Relaxed structures: R-3m PdCoO2(0001) on Fm-3m Cu(111)

7 cells of PdCoO2(0001) on 9 of Cu(111), with [5-4-10] along [10-1]; the film is strained by +1.6% and +1.6% in the plane and −0.4% along its normal. The learned potential PET-MAD placed the film on the substrate, for up to three pairs of terminations. DFT then relaxed up to 6 Å on each side of the interface, with the rest of the substrate held and the rest of the film rigid, and the same atoms of each slab alone.

The interface (14 Co, 54 Cu, 28 O and 14 Pd atoms), relaxed in r2SCAN+rVV10:
110
Lattice="7.5718 0 0 -3.7859 6.5574 0 0 0 35.84" pbc="T T F"
Cu 1.262 0.724 6.883
Cu 3.786 0.724 6.883
Cu 6.31 0.724 6.883
Cu 0.001 2.909 6.883
Cu 2.524 2.909 6.883
Cu 5.048 2.909 6.883
Cu -1.261 5.095 6.883
Cu 1.262 5.095 6.883
Cu 3.786 5.095 6.883
Cu 0 1.452 8.911
Cu 2.524 1.452 8.911
Cu 5.048 1.452 8.911
Cu -1.262 3.638 8.911
Cu 1.262 3.638 8.911
Cu 3.786 3.638 8.911
Cu -2.524 5.824 8.911
Cu 0 5.824 8.911
Cu 2.524 5.824 8.911
Cu 0.005 0.002 10.943
Cu 2.529 0.002 10.943
Cu 5.053 0.002 10.943
Cu -1.257 2.188 10.943
Cu 1.267 2.188 10.943
Cu 3.791 2.188 10.943
Cu -2.519 4.374 10.943
Cu 0.005 4.374 10.943
Cu 2.529 4.374 10.943
Cu 1.263 0.738 12.991
Cu 3.789 0.723 13.014
Cu 6.312 0.739 13.013
Cu 0.018 2.915 12.992
Cu 2.522 2.903 12.989
Cu 5.052 2.909 12.987
Cu -1.246 5.103 12.987
Cu 1.276 5.101 13.014
Cu 3.787 5.107 12.985
Cu -1.243 3.625 14.997
Cu 3.752 3.64 14.989
Cu -2.512 5.848 14.995
Cu 2.504 1.441 15.074
Cu 0 1.484 15.073
Cu 5.016 1.463 15.073
Cu 1.281 3.641 15.074
Cu 0.023 5.807 15.073
Cu 2.541 5.87 15.068
Cu 5.029 4.353 16.89
Cu 0.124 0.042 17.102
Cu 6.216 2.159 17.116
Cu 3.691 2.255 17.106
Cu -0.031 4.274 17.116
Cu 2.541 4.5 17.1
Cu -1.188 6.469 17.112
Cu 5.052 0.021 17.175
Cu 1.264 2.206 17.178
Pd 1.725 0.707 19.26
Pd 4.681 1.616 19.259
Pd -0.254 2.651 19.262
Pd 2.44 3.368 19.257
Pd -2.463 4.466 19.255
Pd 0.169 5.478 19.259
Pd 2.84 6.192 19.261
O 4.546 1.614 21.349
O 0.212 5.365 21.35
O 2.915 6.293 21.349
O 1.83 0.675 21.352
O -0.326 2.558 21.352
O 2.383 3.482 21.351
O -2.49 4.425 21.359
Co 3.458 0.365 22.285
Co 6.163 1.302 22.285
Co 1.296 2.238 22.291
Co 4.001 3.175 22.289
Co -0.869 4.114 22.29
Co 1.836 5.047 22.285
Co -3.032 5.984 22.289
O 5.082 0.052 23.228
O 0.212 0.99 23.23
O 2.919 1.925 23.23
O 5.624 2.862 23.231
O 0.756 3.801 23.23
O 3.457 4.735 23.231
O -1.409 5.676 23.231
Pd 5.081 0.054 25.22
Pd 0.214 0.991 25.22
Pd 2.918 1.928 25.22
Pd 5.622 2.864 25.22
Pd 0.754 3.801 25.22
Pd 3.459 4.738 25.22
Pd -1.409 5.675 25.22
O 5.079 0.056 27.186
O 0.211 0.993 27.186
O 2.916 1.93 27.186
O 5.62 2.866 27.186
O 0.752 3.803 27.186
O 3.456 4.74 27.186
O -1.411 5.677 27.186
Co 1.834 0.682 28.151
Co 4.538 1.619 28.151
Co -0.329 2.556 28.151
Co 2.375 3.493 28.151
Co -2.493 4.429 28.151
Co 0.212 5.366 28.151
Co 2.916 6.303 28.151
O 3.457 0.371 28.998
O 6.162 1.308 28.998
O 1.294 2.244 28.998
O 3.998 3.181 28.998
O -0.869 4.118 28.998
O 1.835 5.055 28.998
O -3.033 5.992 28.998

The strained slab of R-3m PdCoO2(0001) alone (14 Co, 28 O and 14 Pd atoms), relaxed in r2SCAN+rVV10:
56
Lattice="7.5718 0 0 -3.7859 6.5574 0 0 0 23.04" pbc="T T F"
Pd 1.842 0.687 6.676
Pd 4.547 1.624 6.676
Pd -0.321 2.561 6.676
Pd 2.383 3.497 6.676
Pd -2.484 4.434 6.676
Pd 0.22 5.371 6.676
Pd 2.924 6.308 6.676
O 1.836 0.679 8.709
O 4.54 1.616 8.709
O -0.327 2.553 8.709
O 2.377 3.489 8.709
O -2.491 4.426 8.709
O 0.214 5.363 8.709
O 2.918 6.3 8.709
Co 3.458 0.366 9.648
Co 6.163 1.304 9.648
Co 1.295 2.24 9.648
Co 3.999 3.177 9.648
Co -0.868 4.114 9.648
Co 1.836 5.051 9.648
Co -3.031 5.987 9.648
O 5.081 0.054 10.591
O 0.213 0.991 10.591
O 2.918 1.928 10.591
O 5.622 2.865 10.591
O 0.754 3.801 10.591
O 3.458 4.738 10.591
O -1.409 5.675 10.591
Pd 5.079 0.054 12.589
Pd 0.212 0.991 12.589
Pd 2.916 1.928 12.589
Pd 5.62 2.865 12.589
Pd 0.753 3.801 12.589
Pd 3.457 4.738 12.589
Pd -1.411 5.675 12.589
O 5.077 0.056 14.554
O 0.21 0.993 14.554
O 2.914 1.93 14.554
O 5.618 2.867 14.554
O 0.75 3.803 14.554
O 3.455 4.74 14.554
O -1.413 5.677 14.554
Co 1.832 0.682 15.519
Co 4.537 1.619 15.519
Co -0.331 2.556 15.519
Co 2.373 3.493 15.519
Co -2.494 4.43 15.519
Co 0.21 5.366 15.519
Co 2.914 6.303 15.519
O 3.456 0.371 16.367
O 6.16 1.308 16.367
O 1.292 2.245 16.367
O 3.996 3.182 16.367
O -0.871 4.118 16.367
O 1.833 5.055 16.367
O -3.035 5.992 16.367

The interface (14 Co, 54 Cu, 28 O and 14 Pd atoms), relaxed in r2SCAN+rVV10:
110
Lattice="7.5718 0 0 -3.7859 6.5574 0 0 0 35.84" pbc="T T F"
Cu 1.262 0.724 7.025
Cu 3.786 0.724 7.025
Cu 6.31 0.724 7.025
Cu 0.001 2.909 7.025
Cu 2.524 2.909 7.025
Cu 5.048 2.909 7.025
Cu -1.261 5.095 7.025
Cu 1.262 5.095 7.025
Cu 3.786 5.095 7.025
Cu 0 1.452 9.052
Cu 2.524 1.452 9.052
Cu 5.048 1.452 9.052
Cu -1.262 3.638 9.052
Cu 1.262 3.638 9.052
Cu 3.786 3.638 9.052
Cu -2.524 5.824 9.052
Cu 0 5.824 9.052
Cu 2.524 5.824 9.052
Cu 0.005 0.002 11.085
Cu 2.529 0.002 11.085
Cu 5.053 0.002 11.085
Cu -1.257 2.188 11.085
Cu 1.267 2.188 11.085
Cu 3.791 2.188 11.085
Cu -2.519 4.374 11.085
Cu 0.005 4.374 11.085
Cu 2.529 4.374 11.085
Cu 1.28 0.728 13.135
Cu 3.802 0.736 13.136
Cu 6.324 0.72 13.136
Cu 0.007 2.909 13.136
Cu 2.531 2.921 13.135
Cu 5.061 2.914 13.134
Cu -1.255 5.101 13.134
Cu 1.262 5.102 13.136
Cu 3.794 5.097 13.133
Cu 0.021 1.435 15.19
Cu 2.548 1.483 15.188
Cu 5.098 1.462 15.193
Cu 3.803 3.633 15.195
Cu -1.246 3.657 15.194
Cu 1.244 3.651 15.189
Cu -2.532 5.83 15.193
Cu 2.515 5.795 15.193
Cu -0.018 5.864 15.191
Cu 5.047 0.003 17.199
Cu 2.435 0.06 17.212
Cu 3.882 2.14 17.219
Cu -1.169 2.239 17.213
Cu 1.267 2.196 17.193
Cu 2.529 4.277 17.215
Cu -2.519 4.377 17.197
Cu 0.001 4.479 17.218
Cu 3.698 6.512 17.218
O 1.832 0.598 19.061
O 4.495 1.56 19.064
O -0.376 2.494 19.059
O 2.368 3.457 19.059
O -2.511 4.37 19.118
O 0.205 5.285 19.065
O 2.913 6.263 19.066
Co 1.275 2.183 20.034
Co 3.436 0.307 20.053
Co 6.142 1.25 20.052
Co 3.977 3.123 20.061
Co -0.89 4.053 20.061
Co 1.819 4.993 20.053
Co -3.048 5.93 20.062
O 0.196 0.945 20.977
O 2.886 1.869 20.977
O 5.597 2.804 20.991
O 0.742 3.737 20.977
O 3.437 4.687 20.991
O -1.423 5.616 20.992
O 1.275 6.555 20.982
Pd 0.195 0.942 22.973
Pd 2.892 1.869 22.973
Pd 5.6 2.807 22.978
Pd 0.74 3.741 22.973
Pd 3.439 4.685 22.978
Pd -1.426 5.617 22.978
Pd 1.276 6.556 22.974
O 0.195 0.935 24.967
O 2.899 1.872 24.967
O 5.603 2.809 24.967
O 0.736 3.746 24.967
O 3.44 4.682 24.967
O -1.428 5.619 24.967
O 1.276 6.556 24.967
Co 1.817 0.623 25.904
Co 4.521 1.56 25.904
Co -0.347 2.497 25.904
Co 2.358 3.434 25.904
Co -2.51 4.37 25.904
Co 0.194 5.307 25.904
Co 2.898 6.244 25.904
O 3.44 0.312 26.826
O 6.144 1.249 26.826
O 1.276 2.185 26.826
O 3.981 3.122 26.826
O -0.887 4.059 26.826
O 1.817 4.996 26.826
O -3.05 5.932 26.826
Pd 3.451 0.322 28.878
Pd 6.156 1.259 28.878
Pd 1.288 2.196 28.878
Pd 3.992 3.133 28.878
Pd -0.875 4.069 28.878
Pd 1.829 5.006 28.878
Pd -3.039 5.943 28.878

The strained slab of R-3m PdCoO2(0001) alone (14 Co, 28 O and 14 Pd atoms), relaxed in r2SCAN+rVV10:
56
Lattice="7.5718 0 0 -3.7859 6.5574 0 0 0 23.04" pbc="T T F"
O 1.82 0.62 6.654
O 4.524 1.557 6.655
O -0.344 2.494 6.654
O 2.36 3.431 6.655
O -2.507 4.367 6.654
O 0.197 5.304 6.654
O 2.901 6.241 6.654
Co 3.442 0.308 7.518
Co 6.146 1.245 7.518
Co 1.279 2.182 7.518
Co 3.983 3.119 7.518
Co -0.885 4.055 7.518
Co 1.819 4.992 7.518
Co -3.048 5.929 7.518
O 0.197 0.933 8.482
O 2.901 1.869 8.482
O 5.605 2.806 8.482
O 0.738 3.743 8.482
O 3.442 4.68 8.482
O -1.426 5.617 8.482
O 1.279 6.553 8.482
Pd 0.197 0.932 10.458
Pd 2.901 1.869 10.458
Pd 5.605 2.806 10.458
Pd 0.738 3.742 10.458
Pd 3.442 4.679 10.458
Pd -1.426 5.616 10.458
Pd 1.279 6.553 10.458
O 0.197 0.931 12.457
O 2.901 1.868 12.457
O 5.605 2.805 12.457
O 0.738 3.742 12.457
O 3.442 4.678 12.457
O -1.426 5.615 12.457
O 1.278 6.552 12.457
Co 1.819 0.619 13.394
Co 4.523 1.556 13.394
Co -0.345 2.493 13.394
Co 2.36 3.43 13.394
Co -2.508 4.367 13.394
Co 0.196 5.303 13.394
Co 2.9 6.24 13.394
O 3.442 0.308 14.316
O 6.146 1.245 14.316
O 1.278 2.181 14.316
O 3.983 3.118 14.316
O -0.885 4.055 14.316
O 1.819 4.992 14.316
O -3.048 5.928 14.316
Pd 3.453 0.318 16.368
Pd 6.158 1.255 16.368
Pd 1.29 2.192 16.368
Pd 3.994 3.129 16.368
Pd -0.873 4.066 16.368
Pd 1.831 5.002 16.368
Pd -3.037 5.939 16.368
